Relaxed structures: amorphous SiO2/HfO2 with an oxide layer of 50% Al and 50% Yb

Each slab has the added oxide between SiO2 below and HfO2 above. Learned potentials melted, quenched and relaxed it. DFT then relaxed only its middle, for up to 12 steps.

A slab (Al4Hf24O108Si24Yb4), relaxed in r2SCAN:
164
Lattice="10.5 0 0 0 10.5 0 0 0 30" pbc="T T F"
O 4.485 0.013 5.336
O 4.401 7.62 5.399
O 4.502 2.638 5.882
Si 3.951 9.093 5.935
O 2.312 8.982 5.976
O 3.802 5.15 6.078
Si 5.057 1.201 6.333
O 6.688 1.162 6.498
O 2.048 3.235 6.71
Si 3.596 3.694 6.727
Si 4.222 6.594 6.679
O 0.42 6.954 7.113
Si 1.615 8.083 7.185
O 10.227 4.294 7.336
O 8.996 0.065 7.385
O 5.656 6.439 7.422
O 4.698 9.013 7.399
O 8.428 6.353 7.611
O 2.917 7.122 7.594
Si 7.608 0.792 7.814
Si 0.862 3.185 7.811
O 4.47 0.941 7.85
Si 9.959 5.845 7.852
O 0.477 1.61 7.993
O 0.916 9.347 7.986
Si 10.395 0.1 8.247
O 4.059 3.789 8.274
Si 6.963 6.134 8.314
Si 5.059 10.08 8.546
O 6.933 4.547 8.604
O 8.03 2.126 8.685
O 6.671 10.283 8.713
O 1.39 3.783 9.237
Si 7.128 3.21 9.467
O 10.24 5.807 9.464
O 6.832 7.091 9.573
O 5.713 2.533 9.796
Si 4.238 3.174 9.752
O 10.191 0.209 9.907
O 4.509 10.014 10.063
O 3.335 1.938 10.284
Si 0.608 4.736 10.326
O 2.095 10.17 10.624
O 4.126 4.436 10.755
Si 3.468 0.448 10.895
O 7.783 3.473 10.872
Si 7.247 7.347 11.094
O 8.648 8.191 11.108
Si 0.687 0.187 11.205
O 1.726 5.516 11.188
O 10.188 3.862 11.333
O 6.064 8.179 11.805
Si 3.102 4.987 11.883
O 7.475 5.984 11.918
Si 8.852 3.207 12.017
O 1.127 1.515 12.126
O 0.213 9.482 12.192
O 8.97 1.6 12.335
O 3.676 0.565 12.528
Si 9.394 8.603 12.468
O 3.803 6.198 12.666
O 2.695 3.666 12.76
Al 4.932 7.463 12.922
O 8.431 9.749 13.216
Si 1.551 2.626 13.274
O 8.133 3.711 13.38
O 9.458 7.392 13.523
Si 8.956 0.748 13.711
O 4.564 8.996 13.739
O 0.3 3.482 13.815
Hf 7.665 5.612 13.847
Si 4.09 0.026 14.006
O 6.134 7.033 14.176
O 10.396 0.761 14.383
Yb 6.66 9.279 14.464
O 5.361 0.845 14.57
O 2.244 2.051 14.715
O 7.907 0.978 14.902
O 6.33 4.591 15.014
Al 0.119 4.549 15.147
O 9.146 5.463 15.169
O 1.116 6.081 15.171
Yb 6.594 2.532 15.347
O 3.155 10.247 15.376
O 0.735 8.85 15.491
Hf 9.882 7.451 15.648
O 8.014 8.148 15.644
Hf 1.174 0.179 15.682
O 3.402 4.756 15.679
O 3.452 7.282 15.936
Al 2.606 3.206 16.084
Si 2.433 6.028 16.115
Yb 5.319 6.11 16.055
O 1.005 3.813 16.514
O 5.843 8.781 16.454
Hf 3.949 9.025 17.063
Al 7.419 8.674 17.316
O 9.996 6.397 17.399
O 0.612 0.738 17.506
O 3.413 2.504 17.461
O 6.616 2.819 17.462
O 9.313 8.88 17.502
O 9.263 3.626 17.633
O 2.062 5.912 17.706
O 5.144 5.188 17.896
O 4.571 0.048 18.199
O 2.29 9.095 18.233
Hf 0.271 4.74 18.349
O 7.322 7.207 18.399
O 4.45 7.667 18.52
O 7.415 10.161 18.452
Hf 9.45 0.205 18.563
Hf 4.988 3.325 18.579
Yb 2.632 0.822 18.946
Hf 7.967 3.401 19.048
Hf 9.317 7.443 18.98
Hf 2.539 7.294 19.3
O 9.127 5.094 19.727
Hf 5.65 6.399 19.68
O 6.152 1.875 19.843
O 9.11 1.86 19.759
O 6.368 4.41 19.835
O 0.591 6.668 19.757
O 9.976 9.391 19.854
Hf 5.759 10.285 19.852
O 1.07 3.751 19.985
O 3.664 5.646 20.082
O 3.817 2.823 20.228
O 1.222 0.909 20.502
O 6.256 8.432 20.594
O 3.817 0.203 20.683
O 8.873 7.514 20.963
O 2.931 8.03 21.037
Hf 0.05 2.38 21.311
Hf 2.738 4.248 21.301
Hf 5.311 2.359 21.725
Hf 10.095 5.9 21.654
O 5.943 6.194 21.732
O 6.144 0.321 21.851
Hf 9.967 9.304 21.869
O 1.599 5.691 21.996
Hf 2.503 0.6 22.231
O 9.693 4.025 22.277
Hf 7.365 7.643 22.312
O 9.651 0.857 22.374
O 1.751 2.528 22.403
O 4.385 4.152 22.505
O 1.218 9.655 22.535
O 7.173 2.732 22.569
O 0.131 7.566 22.783
Hf 2.222 7.724 22.786
O 8.307 9.323 22.93
O 8.429 6.065 23.019
O 4.219 1.343 23.055
Hf 7.941 0.981 23.489
Hf 5.026 5.865 23.528
O 3.339 9.457 23.487
Hf 5.259 9.908 23.468
O 5.824 7.936 23.639
Hf 8.065 4.108 23.704
O 3.272 6.597 24.03
O 6.411 4.867 24.502
O 8.664 2.452 24.608
O 6.499 0.289 24.659

A slab (Al4Hf24O108Si24Yb4), relaxed in r2SCAN:
164
Lattice="10.5 0 0 0 10.5 0 0 0 29" pbc="T T F"
O 0.985 2.749 5.351
O 1.237 5.369 5.477
O 4.037 5.784 5.549
O 2.121 0.061 5.725
O 10.129 0.573 5.726
O 2.299 7.861 5.703
O 9.185 4.072 5.933
Si 0.334 4.105 6.048
O 6.572 4.59 6.036
Si 2.515 6.272 6.026
O 8.583 8.67 6.03
Si 1.067 1.28 6.06
O 7.373 2.01 6.113
O 6.233 7.219 6.096
Si 5.492 5.781 6.362
Si 7.741 3.559 6.564
Si 1.964 9.177 6.6
Si 9.562 9.841 6.638
O 6.373 9.893 6.57
Si 7.108 8.425 6.729
Si 7.122 0.737 7.128
O 0.416 9.106 7.15
O 1.441 1.63 7.629
O 0.587 4.054 7.649
O 2.531 6.176 7.643
O 8.574 0.166 7.655
O 5.068 5.57 7.923
O 2.905 9.26 7.926
O 7.752 3.458 8.22
O 3.155 3.699 8.193
O 7.347 8.009 8.289
O 6.284 1.317 8.384
Si 1.657 3.068 8.365
Si 3.575 5.255 8.477
Si 2.559 9.34 9.537
Si 7.633 3.581 9.82
Si 7.609 8.543 9.792
Si 6.868 1.049 9.909
O 1.408 2.724 9.943
O 1.274 8.374 9.891
O 3.509 5.564 10.024
O 7.53 10.102 10.006
O 2.345 0.316 10.158
O 3.925 8.777 10.215
O 8.081 2.084 10.288
O 6.079 3.649 10.299
O 9.047 8.019 10.273
O 8.45 4.814 10.478
Si 0.071 7.783 10.821
O 6.421 8.018 10.833
O 5.664 1.203 10.929
Si 2.26 1.745 10.961
O 0.139 6.179 11.037
O 3.635 2.556 11.174
Si 4.872 8.438 11.448
Si 5.232 2.762 11.461
Si 3.816 5.528 11.579
Si 9.613 5.04 11.668
O 4.564 6.919 11.96
O 10.196 3.653 12.148
O 4.846 4.45 12.183
O 0.167 8.607 12.22
O 2.42 5.348 12.33
O 1.726 1.433 12.479
Yb 6.997 6.656 12.539
O 4.885 9.338 12.734
O 8.789 5.728 12.901
O 5.894 2.528 12.976
Si 0.789 8.544 13.717
Si 2.046 5.858 13.802
O 2.02 7.497 13.764
O 8.841 1.256 13.856
Al 7.155 1.765 13.95
O 7.417 8.209 13.857
Si 2.023 0.951 14.047
Yb 10.078 3.029 14.137
O 0.624 5.228 14.213
O 5.945 6.088 14.2
O 1.173 10.031 14.209
O 3.562 0.647 14.401
Yb 5.256 4.185 14.391
Al 4.921 10.014 14.376
O 6.502 0.286 14.594
O 10.101 8.063 14.718
Yb 8.527 9.762 14.713
O 3.253 5.391 14.812
O 7.351 3.237 14.892
O 1.312 2.083 14.994
Hf 9.873 6.12 15.61
Hf 6.591 7.425 15.585
O 4.981 8.784 15.73
O 7.895 5.843 15.948
O 9.745 4.068 16.134
O 1.202 6.489 16.379
O 5.54 4.38 16.486
Al 2.776 5.738 16.498
O 7.994 8.719 16.47
Hf 7.653 3.937 16.764
O 2.769 4.188 17.213
O 10.005 1.636 17.377
Hf 1.087 2.84 17.483
O 3.202 7.082 17.489
O 6.077 7.149 17.512
O 2.986 1.834 17.6
O 9.721 6.989 17.586
O 6.477 2.38 17.67
Hf 4.539 3.354 17.929
Hf 1.24 7.926 17.922
Hf 4.549 8.463 17.885
Al 8.651 8.518 18.15
O 2.605 9.408 18.319
O 10.293 9.367 18.297
O 7.965 4.894 18.607
O 4.991 10.287 18.605
O 0.389 4.252 18.662
O 7.944 10.087 18.805
Hf 9.766 0.715 19.077
Hf 6.56 1.004 19.147
Hf 3.116 0.661 19.151
O 4.992 4.72 19.18
Hf 9.787 5.736 19.225
Hf 6.33 6.116 19.222
O 1.186 1.628 19.409
O 4.674 2.037 19.637
O 0.961 7.077 19.597
O 8.19 7.372 19.578
O 8.275 1.984 19.692
O 4.919 7.574 19.663
O 2.94 0.826 21.274
O 6.449 0.83 21.271
O 9.95 0.829 21.267
O 2.938 6.078 21.275
O 6.447 6.083 21.271
O 9.945 6.082 21.278
O 2.943 3.35 21.474
O 6.446 3.354 21.464
O 9.944 3.357 21.465
O 2.953 8.603 21.47
O 6.452 8.606 21.462
O 9.955 8.604 21.47
Hf 1.192 2.236 21.757
Hf 4.696 2.239 21.759
Hf 8.197 2.238 21.753
Hf 1.202 7.487 21.764
Hf 4.702 7.49 21.757
Hf 8.202 7.489 21.758
Hf 2.944 4.822 22.859
Hf 6.447 4.824 22.853
Hf 9.944 4.822 22.859
Hf 2.953 10.072 22.859
Hf 6.455 10.072 22.854
Hf 9.955 10.075 22.855
O 1.196 0.861 23.228
O 4.698 0.863 23.227
O 8.206 0.863 23.222
O 1.196 6.111 23.236
O 4.694 6.114 23.225
O 8.193 6.115 23.231
O 1.19 3.67 23.285
O 4.698 3.674 23.284
O 8.194 3.673 23.281
O 1.206 8.919 23.291
O 4.708 8.922 23.285
O 8.201 8.922 23.283

A slab (Al4Hf24O108Si24Yb4), relaxed in r2SCAN:
164
Lattice="10.5 0 0 0 10.5 0 0 0 29" pbc="T T F"
O 5.09 1.649 5.503
O 2.459 2.173 5.519
O 3.092 10.142 5.486
O 7.808 2.2 5.768
O 2.63 7.328 5.793
Si 3.602 1.123 5.988
O 6.095 4.151 6.03
O 10.441 2.784 6.083
O 9.418 0.23 6.246
Si 6.279 2.517 6.22
O 2.141 4.635 6.176
O 0.182 6.115 6.238
Si 3.26 8.761 6.336
Si 1.507 3.139 6.415
Si 9.194 1.832 6.545
Si 1.749 6.162 6.569
O 4.846 8.746 6.559
O 8.343 5.433 6.675
O 9.32 8.074 6.803
Si 6.777 5.261 7.02
O 6.265 6.781 6.975
O 7.219 9.412 7.098
Si 9.443 6.507 7.174
Si 8.832 9.543 7.199
Si 6.088 8.315 7.465
O 3.617 1.126 7.619
O 6.202 2.205 7.819
O 2.619 8.9 7.814
O 1.699 2.822 8.01
O 8.988 1.961 8.169
O 1.749 6.509 8.176
O 6.53 4.688 8.52
Si 3.077 2.262 8.646
O 4.138 3.494 8.746
O 9.324 9.931 8.698
O 9.465 6.393 8.806
Si 5.746 3.326 8.897
Si 2.61 7.685 8.888
O 5.972 8.357 9.098
O 3.969 6.852 9.202
Si 9.454 0.91 9.309
O 0.54 0.906 9.67
O 2.909 1.858 10.171
Si 4.944 7.765 10.224
O 1.771 8.13 10.213
Si 9.67 5.682 10.272
O 6.053 2.846 10.39
O 8.615 1.209 10.634
O 8.538 4.653 10.739
O 0.589 4.831 10.676
Si 1.561 1.303 10.811
O 4.066 8.949 10.971
O 5.618 6.794 11.333
O 9.703 6.93 11.285
O 8.316 9.206 11.45
Si 2.075 8.897 11.599
O 2.144 0.083 11.698
O 0.859 2.333 11.832
Si 8.104 0.27 11.882
O 6.467 0.643 11.883
Si 6.08 2.271 11.893
Si 0.759 3.968 12.044
Si 9.445 8.239 12.148
O 0.443 8.988 12.211
Al 8.223 4.399 12.434
O 4.547 2.285 12.498
O 7.173 3.037 12.775
Si 5.873 6.324 12.877
Yb 4.336 10.293 12.949
O 2.083 4.253 12.966
O 2.767 8.488 13.003
O 9.984 4.197 13.074
O 7.345 5.73 13.109
O 9.022 0.556 13.164
Al 3.757 3.709 13.269
O 4.899 5.04 13.318
O 8.956 7.942 13.638
Yb 0.471 0.299 13.828
O 5.537 7.577 13.871
O 2.729 0.543 14.259
O 5.787 0.188 14.356
O 0.651 6.39 14.797
Yb 2.25 7.837 14.904
O 3.829 3.228 14.989
O 0.929 2.311 15.116
Hf 0.436 4.402 15.091
Al 9.86 7.617 15.057
O 0.371 9.122 15.17
O 3.729 6.27 15.541
Yb 5.533 4.473 15.618
Hf 2.71 1.737 15.747
Si 6.413 0.255 15.796
O 9.215 4.645 15.768
O 3.795 9.064 15.826
Hf 5.397 7.704 15.88
O 7.956 0.847 16.022
O 6.624 6.191 16.268
O 6.728 9.194 16.333
O 8.988 7.516 16.58
O 5.422 1.058 16.83
O 1.557 4.504 16.891
O 7.023 3.651 17.069
O 2.299 0.571 17.346
O 1.793 7.652 17.265
Hf 8.678 9.542 17.327
Hf 8.327 5.579 17.354
Hf 3.12 5.937 17.448
O 4.553 4.601 17.525
Hf 8.334 2.025 17.699
O 9.974 0.689 17.84
O 4.404 7.453 17.77
Hf 3.196 9.195 17.768
O 9.509 3.512 18.13
O 7.446 0.068 18.492
O 10.005 5.933 18.548
Al 1.042 0.691 18.784
Hf 0.717 4.175 18.786
Hf 5.546 0.832 18.911
Hf 5.917 3.991 18.868
Hf 0.496 7.597 18.892
O 9.467 8.759 18.893
O 7.256 5.559 19.1
O 4.459 9.772 19.077
O 1.535 2.374 19.21
O 4.612 2.502 19.174
O 1.679 9.466 19.226
O 7.212 2.414 19.322
O 2.032 5.846 19.254
O 6.02 0.647 20.932
O 0.77 0.652 20.921
O 0.765 4.148 20.921
O 6.015 4.142 20.934
O 0.768 7.649 20.922
O 6.017 7.638 20.934
O 3.299 0.647 21.116
O 8.548 0.645 21.126
O 8.542 4.142 21.134
O 3.295 4.151 21.119
O 3.297 7.649 21.118
O 8.546 7.644 21.129
Hf 2.182 2.398 21.4
Hf 7.431 2.392 21.421
Hf 2.181 5.899 21.402
Hf 7.431 5.893 21.421
Hf 2.182 9.399 21.402
Hf 7.434 9.394 21.416
Hf 4.766 0.645 22.513
Hf 10.023 0.646 22.511
Hf 4.764 4.146 22.515
Hf 10.023 4.143 22.513
Hf 4.764 7.645 22.515
Hf 10.021 7.645 22.512
O 0.818 2.398 22.878
O 3.619 2.398 22.929
O 6.061 2.392 22.893
O 8.876 2.392 22.946
O 0.817 5.896 22.879
O 3.619 5.899 22.934
O 6.062 5.891 22.893
O 8.877 5.896 22.942
O 0.816 9.401 22.877
O 3.618 9.397 22.937
O 6.06 9.395 22.884
O 8.875 9.397 22.943

A slab (Al4Hf24O108Si24Yb4), relaxed in r2SCAN:
164
Lattice="10.5 0 0 0 10.5 0 0 0 29" pbc="T T F"
O 4.387 8.602 5.316
O 2.157 7.042 5.456
O 7.006 9.18 5.481
O 1.742 9.541 5.534
O 4.971 0.527 5.726
O 9.665 8.575 5.744
Si 2.89 8.423 5.892
Si 5.517 9.542 6.033
O 10.315 5.756 6.136
O 5.868 2.868 6.171
O 2.182 4.626 6.196
O 7.888 6.806 6.24
O 10.125 0.453 6.264
O 8.047 4.34 6.34
Si 8.16 8.385 6.315
Si 1.388 6 6.434
Si 0.329 9.527 6.354
O 3.144 2.26 6.479
Si 4.702 1.822 6.638
O 0.4 2.81 6.654
Si 8.85 5.644 6.805
Si 1.938 3.24 6.959
Si 7.188 3.207 7.062
Si 9.874 1.693 7.236
O 8.286 2.009 7.218
O 3.113 8.473 7.509
O 5.635 9.435 7.646
O 8.072 8.752 7.909
O 0.643 9.047 7.892
O 1.496 6.551 7.965
O 4.987 1.571 8.23
O 8.966 5.626 8.428
Si 1.843 8.073 8.433
O 1.97 3.516 8.544
O 6.578 3.609 8.532
O 10.328 1.296 8.72
Si 6.776 9.222 8.773
Si 5.477 2.664 9.377
O 7.337 0.014 9.55
O 6.246 8.164 9.833
O 4.074 3.244 10.048
Si 8.489 5.645 10.002
O 4.281 6.429 9.977
O 2.074 7.873 10.026
Si 2.44 3.566 10.054
O 6.867 5.651 10.136
Si 0.153 1.422 10.301
Si 5.772 6.796 10.525
O 6.379 2.101 10.603
O 1.262 2.612 10.68
O 2.209 5.072 10.668
O 0.82 0.09 10.832
Si 7.607 1.008 10.799
Si 2.877 6.548 10.779
O 9.112 1.686 10.856
O 9.183 4.458 10.933
O 8.938 6.958 10.876
Yb 1.523 9.102 12.002
O 5.571 6.978 12.08
O 7.424 0.284 12.207
O 2.798 7.203 12.249
Si 9.376 4.192 12.527
Si 9.121 7.282 12.465
O 10.268 8.329 12.622
O 2.826 2.325 12.936
O 0.144 3.317 13.08
O 7.943 3.649 13.129
O 9.655 5.742 13.221
O 7.862 7.593 13.39
Si 1.731 3.361 13.582
O 2.219 4.87 13.62
Al 6.259 7.023 13.635
O 2.001 9.725 13.949
O 4.959 0.199 14.113
Yb 7.052 0.92 14.05
O 6.044 5.37 14.18
Yb 3.147 6.578 14.343
O 5.787 2.743 14.408
Si 6.864 4.029 14.351
Hf 3.927 1.797 14.511
O 1.093 7.283 14.733
O 5.071 7.8 14.698
Al 10.344 6.038 14.959
O 2.112 2.823 15.169
Si 1.43 8.862 15.18
O 8.854 1.513 15.258
O 7.807 4.011 15.651
O 6.94 10.009 15.748
O 0.194 4.476 15.763
Hf 4.845 9.442 15.789
O 0.138 9.534 15.89
O 2.839 8.505 16.018
O 9.286 6.742 16.121
O 3.659 0.746 16.264
O 2.798 5.647 16.334
Al 1.956 4.099 16.437
Hf 8.869 10.267 16.435
Hf 9.276 3.075 16.511
O 3.677 3.345 17.503
O 9.035 1.298 17.738
O 1.08 3.09 17.704
O 4.787 8.717 17.716
Yb 3.08 7.125 17.855
O 8.645 9.014 17.944
Hf 2.823 1.534 17.975
Hf 9.636 7.124 17.957
O 1.081 7.803 18.11
O 8.142 3.615 18.195
O 1.359 0.314 18.558
O 10.239 5.412 18.899
O 7.983 6.716 18.945
O 4.299 0.851 19.006
O 5.651 5.376 19.01
O 2.695 5.312 19.211
Hf 4.247 4.05 19.305
O 7.052 0.114 19.41
Hf 8.048 1.879 19.396
Hf 0.96 4.058 19.497
Hf 7.486 4.977 19.503
Hf 1.131 9.2 19.515
Hf 4.963 9.592 19.499
Al 7.967 9 19.639
O 3.012 8.496 19.861
O 2.694 2.792 19.971
O 6.401 2.969 19.993
O 9.756 8.45 20.032
O 9.825 2.733 20.06
O 6.381 8.274 20.081
O 1.065 4.203 21.62
O 4.566 4.204 21.621
O 8.067 4.2 21.62
O 4.572 9.449 21.616
O 1.073 9.454 21.616
O 8.067 9.452 21.619
O 1.066 1.677 21.814
O 4.569 1.675 21.807
O 8.064 1.675 21.811
O 1.063 6.926 21.815
O 4.566 6.924 21.817
O 8.071 6.922 21.808
Hf 2.817 2.793 22.1
Hf 6.315 2.794 22.102
Hf 9.815 2.792 22.102
Hf 2.816 8.04 22.099
Hf 6.319 8.04 22.101
Hf 9.816 8.042 22.099
Hf 1.068 0.205 23.2
Hf 4.569 0.205 23.198
Hf 8.065 0.207 23.203
Hf 1.062 5.455 23.205
Hf 4.563 5.454 23.207
Hf 8.067 5.456 23.204
O 2.82 1.351 23.623
O 6.314 1.355 23.63
O 9.814 1.355 23.629
O 2.814 4.159 23.576
O 6.313 4.162 23.577
O 9.814 4.162 23.575
O 2.81 6.601 23.629
O 6.319 6.603 23.628
O 9.812 6.607 23.635
O 2.821 9.409 23.571
O 6.32 9.412 23.573
O 9.82 9.415 23.568

A slab (Al4Hf24O108Si24Yb4), relaxed in r2SCAN:
164
Lattice="10.5 0 0 0 10.5 0 0 0 29" pbc="T T F"
O 1.002 2.716 5.411
O 2.278 7.878 5.433
O 2.104 0.169 5.474
O 9.487 4.816 5.528
O 1.642 5.239 5.54
O 3.65 2.209 5.676
O 10.461 9.365 5.735
Si 2.14 1.703 6.026
Si 0.465 4.179 5.953
Si 1.547 9.244 6.015
O 4.192 6.049 6.118
Si 2.596 6.413 6.138
O 9.032 7.354 6.119
O 7.857 9.764 6.082
O 6.905 5.936 6.176
O 5.622 3.816 6.275
O 6.033 1.217 6.448
Si 8.516 5.862 6.389
Si 9.152 8.893 6.547
Si 4.952 2.414 6.624
Si 5.515 5.344 6.791
Si 6.982 0.121 7.15
O 0.287 3.91 7.543
O 1.738 9.137 7.618
O 2.01 1.713 7.662
O 2.138 6.531 7.693
O 8.753 5.523 7.953
O 6.092 9.52 7.98
O 8.085 0.843 8.133
O 4.447 2.524 8.174
O 9.304 9.105 8.182
O 5.449 5.414 8.427
O 3.814 0.083 8.542
Si 2.284 7.912 8.515
Si 9.769 4.477 8.643
Si 3.244 1.565 8.704
O 3.886 8.082 8.764
Si 4.805 9.402 8.951
O 9.173 3.066 9.271
Si 5.555 3.929 9.261
Si 8.17 1.828 9.399
O 6.714 2.816 9.414
O 10.381 5.366 9.79
O 1.438 7.706 9.832
Si 9.461 9.588 9.811
O 2.729 2.016 10.123
O 8.595 0.531 10.347
O 5.36 9.655 10.445
O 0.434 10.095 10.387
O 4.675 4.195 10.503
Al 0.017 6.948 10.489
O 9.218 8.165 10.531
Si 2.123 2.359 11.618
O 0.998 3.537 11.605
O 2.741 5.424 11.867
Si 4.005 4.437 11.983
Si 0.839 10.067 11.988
O 0.325 6.353 12.134
Si 5.468 9.603 12.083
O 1.528 1.012 12.244
O 3.425 2.977 12.373
Si 1.225 4.999 12.364
O 4.537 8.317 12.515
O 1.904 8.931 12.55
O 6.977 9.501 12.595
O 4.723 0.438 12.706
O 5.189 5.018 12.876
O 10.04 9.703 12.858
Si 3.228 8.478 13.466
Al 8.445 9.483 13.524
O 1.034 4.765 13.935
Si 4.106 0.623 14.241
O 2.71 7.168 14.236
Yb 0.456 7.504 14.202
O 8.693 7.893 14.337
Si 5.408 4.848 14.49
O 6.739 3.949 14.647
O 3.594 9.603 14.571
O 2.996 1.663 14.688
O 8.296 0.185 14.836
O 5.346 1.056 15.245
O 4.035 4.352 15.155
O 5.689 6.282 15.242
O 0.876 9.055 15.494
Hf 7.327 7.341 15.68
Al 6.713 0.167 15.8
O 9.257 2.752 15.785
Yb 0.381 4.139 15.781
O 6.413 8.992 15.851
Al 9.197 1.035 16.105
O 8.695 5.501 16.058
Yb 3.055 6.088 16.122
O 0.814 6.285 16.119
Hf 7.595 3.774 16.386
Yb 3.834 2.439 16.486
O 2.145 3.848 16.891
O 7.634 1.107 17.04
O 0.044 0.638 17.125
O 5.697 3.517 17.08
Hf 1.499 9.369 17.261
O 8.039 7.593 17.538
O 2.864 7.853 17.526
O 2.695 0.619 17.554
Hf 9.883 6.504 17.57
O 10.488 4.591 18.135
O 10.451 8.3 18.129
O 3.779 5.478 18.151
O 5.335 0.873 18.341
O 7.537 4.64 18.294
Hf 2.134 4.29 18.886
Hf 5.418 4.313 18.899
O 3.762 3.022 19.038
Hf 0.073 1.029 19.076
Hf 7.199 0.958 19.08
O 8.971 2.346 19.145
O 9.048 10.266 19.243
Hf 3.631 0.615 19.286
Hf 8.47 8.386 19.34
Hf 3.609 7.315 19.365
Hf 8.994 4.316 19.534
O 3.991 9.241 19.526
O 9.216 6.379 19.55
O 1.336 10.072 19.602
O 1.135 2.681 19.717
O 1.802 6.163 19.677
O 5.54 6.227 19.733
O 6.781 9.53 19.706
O 6.442 2.745 19.785
O 2.587 0.938 21.306
O 7.834 0.934 21.294
O 2.59 4.435 21.312
O 7.837 4.441 21.296
O 2.587 7.931 21.305
O 7.835 7.932 21.3
O 0.062 0.936 21.495
O 5.307 0.926 21.494
O 0.063 4.433 21.5
O 5.312 4.429 21.503
O 0.062 7.934 21.494
O 5.311 7.927 21.5
Hf 1.18 2.684 21.794
Hf 6.423 2.678 21.778
Hf 1.181 6.184 21.791
Hf 6.429 6.179 21.788
Hf 1.178 9.683 21.785
Hf 6.424 9.679 21.783
Hf 3.843 0.925 22.89
Hf 9.09 0.933 22.879
Hf 3.846 4.426 22.896
Hf 9.09 4.433 22.883
Hf 3.843 7.925 22.891
Hf 9.093 7.933 22.882
O 7.798 2.685 23.245
O 2.551 2.678 23.269
O 4.994 2.673 23.313
O 10.238 2.682 23.315
O 2.551 6.185 23.268
O 4.994 6.175 23.318
O 7.8 6.184 23.262
O 10.24 6.185 23.309
O 2.551 9.683 23.257
O 4.994 9.675 23.316
O 7.799 9.689 23.252
O 10.24 9.683 23.308

A slab (Al4Hf24O108Si24Yb4), relaxed in r2SCAN:
164
Lattice="10.5 0 0 0 10.5 0 0 0 29" pbc="T T F"
O 3.56 4.599 5.333
O 1.228 3.155 5.536
O 6.222 5.467 5.587
O 5.62 2.829 5.659
O 1.014 5.761 5.686
O 0.452 0.403 5.93
O 6.392 0.08 6.044
Si 5.069 4.354 5.979
Si 2.032 4.522 5.985
O 8.871 6.285 6.001
O 6.923 8.059 6.108
O 0.21 8.219 6.191
Si 7.275 6.494 6.342
Si 0.953 1.858 6.497
Si 10.4 6.647 6.487
Si 6.131 1.59 6.611
Si 7.186 9.444 6.923
Si 10.399 9.663 6.863
O 8.786 9.761 7.034
O 2.431 1.623 7.106
O 7.603 1.926 7.17
O 10.278 2.245 7.551
O 4.848 4.446 7.586
O 2.263 4.556 7.597
O 5.017 1.381 7.765
O 8.531 4.134 7.926
O 7.056 6.276 7.934
Si 8.781 2.547 8.058
O 0.083 6.417 8.097
Si 3.51 1.493 8.299
O 0.661 9.747 8.309
O 6.623 9.384 8.458
Si 3.548 4.322 8.556
Si 7.683 5.137 8.864
O 3.064 0.186 9.108
O 3.448 2.837 9.203
Si 1.895 9.592 9.421
O 3.549 5.569 9.538
O 8.541 2.139 9.601
O 2.608 8.116 9.573
Si 10.272 6.306 9.66
O 5.245 7.542 9.695
O 6.532 4.563 9.85
O 8.763 5.753 9.901
Si 6.254 8.79 9.908
Si 3.755 7.05 10.146
O 0.795 5.301 10.365
O 10.207 7.711 10.473
O 7.652 8.403 10.673
O 5.43 9.86 10.795
O 1.31 10.039 10.866
Si 8.872 2.489 11.151
O 10.409 2.965 11.177
Si 6.559 4.458 11.474
Si 8.998 8.079 11.512
Si 0.66 4.319 11.652
O 3.771 6.807 11.73
O 7.995 3.739 11.785
O 5.107 4.029 11.975
O 8.455 1.3 12.065
O 9.626 9.495 12.209
O 2.104 4.034 12.252
Si 0.76 9.925 12.363
Si 5.215 10.133 12.389
O 6.789 5.71 12.515
O 4.724 1.102 12.671
O 8.823 7.171 12.796
O 10.348 4.996 12.906
Yb 3.683 2.823 13.026
O 6.713 9.787 12.995
Al 8.321 0.012 13.115
O 0.833 0.844 13.109
O 4.136 9.097 13.053
Hf 4.75 5.947 13.226
Al 8.583 5.486 13.28
O 1.528 8.859 13.282
Si 2.942 8.548 14.04
O 3.864 4.565 14.284
O 2.859 6.891 14.29
Yb 1.688 4.873 14.389
O 2.104 2.623 14.543
Si 0.901 1.575 14.59
O 5.409 7.151 14.626
O 9.957 2.284 14.841
O 8.4 4.772 14.841
O 8.636 10.227 14.761
Yb 6.785 8.753 14.955
O 3.267 9.036 15.541
O 0.828 0.468 15.777
Al 9.396 0.728 16.033
O 5.834 10.218 16.022
O 0.565 4.714 16.148
Hf 9.247 3.692 16.231
Hf 4.043 7.017 16.275
O 7.902 7.745 16.276
O 7.986 1.783 16.473
O 5.209 5.585 16.856
Al 6.828 0.647 17.126
O 9.58 10.048 17.44
Yb 4.025 10.348 17.359
O 10.196 2.097 17.52
O 2.53 6.517 17.549
O 4.775 8.185 17.665
O 2.631 1.535 17.795
O 5.527 1.535 17.815
O 10.116 7.166 17.876
Hf 8.586 8.29 17.903
Hf 0.907 0.456 17.972
O 9.409 4.457 18.123
Hf 0.721 5.633 18.117
O 2.015 9.34 18.141
O 7.064 9.838 18.435
Hf 5.722 5.595 18.688
O 7.024 4.21 18.902
O 7.175 7.147 19.089
O 4.396 4.05 19.154
Hf 9.77 2.881 19.338
O 1.149 3.965 19.293
Hf 2.769 7.885 19.28
Hf 6.091 2.573 19.4
Hf 2.842 2.807 19.377
Hf 5.844 8.695 19.523
O 4.122 9.54 19.593
O 0.808 1.417 19.803
O 7.994 1.826 19.807
O 1.238 6.725 19.855
O 4.52 6.857 19.875
O 4.349 1.628 20.01
O 2.669 2.796 21.5
O 6.171 2.799 21.497
O 9.663 2.802 21.501
O 2.685 8.045 21.493
O 6.178 8.048 21.493
O 9.671 8.05 21.499
O 2.674 0.27 21.689
O 6.178 0.273 21.688
O 9.676 0.272 21.691
O 2.677 5.518 21.692
O 6.177 5.52 21.695
O 9.677 5.524 21.702
Hf 0.925 1.386 21.982
Hf 4.425 1.387 21.977
Hf 7.925 1.391 21.98
Hf 0.929 6.633 21.982
Hf 4.429 6.636 21.979
Hf 7.926 6.639 21.985
Hf 2.675 4.05 23.085
Hf 6.174 4.05 23.085
Hf 9.673 4.051 23.089
Hf 2.679 9.298 23.078
Hf 6.178 9.301 23.077
Hf 9.677 9.302 23.082
O 0.934 8.004 23.449
O 0.919 2.754 23.455
O 4.424 2.756 23.452
O 7.918 2.757 23.457
O 0.929 5.196 23.515
O 4.423 5.199 23.51
O 7.924 5.201 23.514
O 4.433 8.007 23.45
O 7.923 8.009 23.457
O 0.927 10.445 23.508
O 4.426 10.449 23.502
O 7.928 10.451 23.505
